Relaxed structures: Pnma NiGe(101) on Fm-3m TiN(100)

2 cells of NiGe(101) on 6 of TiN(100), with [010] along [01-3]; the film is strained by +4.9% and −4.8% in the plane and +0.5% along its normal. The learned potential PET-MAD placed the film on the substrate, for up to three pairs of terminations. DFT then relaxed up to 6 Å on each side of the interface, with the rest of the substrate held and the rest of the film rigid, and the same atoms of each slab alone.

The strained slab of Pnma NiGe(101) alone (24 Ge and 24 Ni atoms), relaxed in r2SCAN+rVV10:
48
Lattice="2.9929 5.9858 0 -5.9858 5.9858 0 0 0 24" pbc="T T F"
Ge -0.03 3.858 6.946
Ge 1.311 6.947 6.85
Ni 0.607 1.563 7.044
Ni -2.238 4.622 7.034
Ni 2.236 4.791 7.049
Ni -0.844 7.737 7.008
Ge -4.433 5.437 7.387
Ge -3.102 8.497 7.43
Ge -1.853 6.338 8.493
Ge -3.29 3.315 8.561
Ge -0.297 1.997 9.127
Ge 1.282 4.996 9.139
Ni -0.982 4.237 9.299
Ni -4.059 7.144 9.284
Ni 0.411 7.147 9.312
Ni -2.507 10.157 9.284
Ni 1.015 3.257 10.797
Ni -1.925 6.253 10.839
Ni 2.539 6.269 10.8
Ge -4.249 5.44 10.93
Ge -2.781 8.43 10.904
Ni -0.456 9.223 10.872
Ge -1.213 4.127 11.585
Ge 0.3 7.107 11.597
Ge 0.021 1.909 12.46
Ge 1.517 4.902 12.46
Ge -2.912 6.556 13.131
Ge -1.416 9.549 13.131
Ni -2.214 2.764 13.242
Ni -5.233 5.766 13.184
Ni -0.718 5.757 13.242
Ni -3.737 8.759 13.184
Ni -0.202 1.839 14.746
Ni 1.294 4.832 14.746
Ni -3.21 4.859 14.764
Ni -1.714 7.851 14.764
Ge -0.98 4.04 14.91
Ge 0.516 7.033 14.91
Ge -5.426 5.687 15.497
Ge -3.929 8.68 15.497
Ge -2.723 6.546 16.645
Ge -1.226 9.539 16.645
Ni -1.93 4.338 16.994
Ni -4.939 7.329 17.019
Ni -0.433 7.33 16.994
Ni -3.443 10.322 17.019
Ge -1.152 2.102 17.163
Ge 0.345 5.095 17.163

The interface (24 Ge, 36 N, 24 Ni and 36 Ti atoms), relaxed in r2SCAN+rVV10:
120
Lattice="2.9929 5.9858 0 -5.9858 5.9858 0 0 0 38.4" pbc="T T F"
N -2.991 2.993 7.395
N 0.001 2.993 7.395
N -5.984 5.985 7.395
N -2.991 5.985 7.395
N 0.001 5.985 7.395
N -2.991 8.978 7.395
Ti -1.496 4.487 7.577
Ti 1.496 4.487 7.577
Ti -4.489 7.48 7.577
Ti -1.496 7.48 7.577
Ti 1.496 7.48 7.577
Ti -1.496 10.473 7.577
Ti -0.002 2.991 9.578
N -1.497 4.488 9.558
N 1.496 4.488 9.558
Ti -2.995 5.984 9.578
Ti -0.002 5.984 9.578
Ti 2.991 5.984 9.578
N -4.49 7.481 9.558
N -1.497 7.48 9.558
N 1.496 7.481 9.558
Ti -2.995 8.977 9.578
Ti -0.002 8.977 9.578
N -1.497 10.473 9.558
N 0 2.992 11.688
Ti -1.499 4.489 11.658
Ti 1.494 4.489 11.658
N -2.993 5.984 11.688
N 0 5.984 11.688
N 2.992 5.984 11.688
Ti -4.492 7.482 11.658
Ti -1.499 7.482 11.658
Ti 1.494 7.482 11.658
N -2.993 8.977 11.688
N 0 8.977 11.688
Ti -1.499 10.475 11.658
Ti -0.006 2.988 13.809
N -4.49 4.491 13.765
N -1.503 4.489 13.765
N 1.496 4.486 13.77
Ti -2.995 5.987 13.807
Ti -0.005 5.993 13.809
Ti 2.98 5.998 13.802
N -4.491 7.479 13.775
N -1.503 7.481 13.767
N 1.496 7.482 13.766
Ti -2.99 8.97 13.809
Ti 0.004 8.961 13.808
N -2.991 2.993 15.923
N -0.009 2.99 15.935
Ti -1.493 4.494 15.891
Ti 1.489 4.487 15.906
N -0.005 5.982 15.937
N 2.986 5.981 15.938
Ti -4.487 7.487 15.92
Ti -1.501 7.486 15.899
Ti 1.492 7.463 15.89
N -2.995 8.977 15.94
Ti -1.516 10.477 15.91
N -2.996 5.982 15.951
N -4.467 4.481 17.929
Ti -2.962 2.982 17.987
Ti -0.02 3.014 18.002
N -1.488 4.483 17.989
N 1.466 4.475 17.975
Ti -0.021 5.985 18.031
Ti 2.935 5.967 18.039
N -4.492 7.46 17.977
N -1.489 7.49 17.981
N 1.486 7.474 18
Ti -2.958 8.997 18.034
Ti -2.982 5.956 18.055
Ge -4.677 7.921 20.192
Ge -2.647 10.831 20.448
Ge -3.173 3.572 20.634
Ge -1.203 6.333 20.731
Ni 1.051 5.831 20.784
Ni -3.502 5.997 20.835
Ni -0.932 2.539 20.872
Ni -2.466 8.475 20.868
Ge 0.24 4.049 22.232
Ni -1.978 4.633 22.42
Ni -0.237 7.877 22.358
Ge 1.949 6.934 22.593
Ni -4.712 7.879 22.567
Ni -3.507 10.567 22.591
Ge -4.208 5.612 23.046
Ge -2.49 8.556 23.189
Ge -1.322 6.354 23.997
Ge -2.877 3.389 24.125
Ge 0.204 2.07 24.708
Ge 1.639 5.035 24.738
Ni -0.659 4.256 24.823
Ni -3.58 7.18 24.832
Ni 0.87 7.24 24.822
Ni -2.094 10.262 24.827
Ni -0.063 0.334 26.35
Ni -3.044 3.293 26.395
Ni 1.433 3.326 26.35
Ni -1.548 6.286 26.395
Ge -3.86 5.491 26.494
Ge -2.363 8.484 26.494
Ge -0.824 4.158 27.138
Ge 0.672 7.151 27.138
Ge 0.422 1.975 28.037
Ge 1.918 4.968 28.037
Ni -4.831 5.829 28.698
Ge -2.495 6.625 28.675
Ni -3.335 8.822 28.698
Ge -0.999 9.617 28.675
Ni -1.793 2.783 28.823
Ni -0.297 5.776 28.823
Ni -2.672 4.877 30.171
Ni -1.175 7.87 30.171
Ni 0.372 1.838 30.327
Ni 1.869 4.831 30.327
Ge -0.471 4.046 30.491
Ge 1.025 7.039 30.491
Ge -4.818 5.585 31.032
Ge -3.322 8.578 31.032

The strained slab of Pnma NiGe(101) alone (24 Ge and 24 Ni atoms), relaxed in r2SCAN+rVV10:
48
Lattice="2.9929 5.9858 0 -5.9858 5.9858 0 0 0 24" pbc="T T F"
Ge -3.446 10.932 6.575
Ge -4.335 8.018 6.71
Ge -1.885 6.579 7.021
Ge -2.872 3.53 7.175
Ni -2.171 9.045 7.208
Ni -4.147 5.56 7.297
Ni -0.644 2.836 7.361
Ni 0.368 5.562 7.393
Ge 1.685 6.999 8.726
Ni -0.536 7.663 8.743
Ni -1.745 4.889 8.801
Ni -5.005 7.562 8.943
Ge 0.441 3.933 9.03
Ni -3.256 10.877 8.955
Ge -2.741 8.61 9.408
Ge -4.013 5.566 9.59
Ge -2.85 3.372 10.386
Ge -1.382 6.419 10.515
Ge 0.141 2.048 11.129
Ge 1.684 5.079 11.12
Ni -0.633 4.264 11.218
Ni -3.598 7.286 11.216
Ni 0.834 7.276 11.205
Ni -2.113 10.176 11.217
Ni -0.113 0.345 12.745
Ni 1.384 3.338 12.745
Ni -3.094 3.304 12.789
Ni -1.597 6.297 12.789
Ge -3.909 5.503 12.889
Ge -2.413 8.496 12.889
Ge -0.873 4.17 13.532
Ge 0.623 7.163 13.532
Ge 0.372 1.987 14.432
Ge 1.869 4.979 14.432
Ni -4.881 5.84 15.093
Ge -2.545 6.636 15.07
Ni -3.384 8.833 15.093
Ge -1.048 9.629 15.07
Ni -1.843 2.795 15.218
Ni -0.346 5.788 15.218
Ni -2.721 4.889 16.566
Ni -1.225 7.882 16.566
Ni 0.323 1.85 16.721
Ni 1.819 4.843 16.721
Ge -0.521 4.058 16.886
Ge 0.976 7.051 16.886
Ge -4.868 5.597 17.427
Ge -3.371 8.59 17.427
